Monoclinic AgHgInTe3 from first principles

This crystal was modelled from AgZnInTe3 (Cm; itself a constructed crystal) by replacing Zn by Hg, then rearranging the Ag and In atoms into a pattern of space group Cc.

VASP relaxed the cell in r2SCAN, with PBE PAW potentials (Ag, In_d, Te, Hg), a 450 eV cutoff, Gaussian smearing of 0.02 eV. That geometry also served for the hybrid HSE06 (VASP). A copy was also relaxed with PBEsol (VASP).

Computing times, on virtual CPUs of a shared AMD EPYC server
Method | k-points | One run
r2SCAN (VASP) | 4×4×3 | not given
r2SCAN (GPAW) | 4×4×3 | 33 min on 8 CPUs
PBEsol (VASP) | 4×4×3 | not given
TM (VASP) | 4×4×3 | not given
mBJ (VASP) | 4×4×3 | not given
B1WC (VASP) | 2×2×2 | not given
HSE06 (VASP) | 2×2×2 | not given
One run is the wall time to compute the 12-atom cell from scratch, at fixed geometry with those k-points, plus any analysis of its bands, orbitals and charges, which differs between methods.

Spin-orbit coupling is left out of the properties listed below, though the crystal holds Hg and Te.

data_AgHgInTe3
_symmetry_space_group_name_H-M 'Cc'
_symmetry_Int_Tables_number 9
_cell_length_a 7.953
_cell_length_b 13.857
_cell_length_c 7.972
_cell_angle_alpha 90
_cell_angle_beta 109.1
_cell_angle_gamma 90
loop_
_atom_site_label
_atom_site_fract_x
_atom_site_fract_y
_atom_site_fract_z
Hg1 0.0851 0.246 0.9958
Ag1 0.0839 0.0842 0.4963
In1 0.1021 0.5827 0.0078
Te1 0.4719 0.5798 0.1293
Te2 0.4599 0.082 0.6283
Te3 0.4661 0.2497 0.1191

In has 4 Te at 2.78 to 2.86 Å; Ag has 4 Te at 2.77 to 2.83 Å; Hg has 4 Te at 2.81 to 2.91 Å.

At 0 K, the machine-learned potential PET-OMat-S finds no imaginary vibration at the zone centre.

Property | Method and value
Band gap (eV) | r2SCAN gives 0.09, HSE06 gives 0.52, PBEsol gives 0.00
Formation energy (eV/atom) | r2SCAN gives −0.308, PBEsol gives −0.190
Volume per atom (Å³) | r2SCAN gives 34.59, PBEsol gives 33.57

The r2SCAN gap is so narrow that the bands may be crossed or inverted.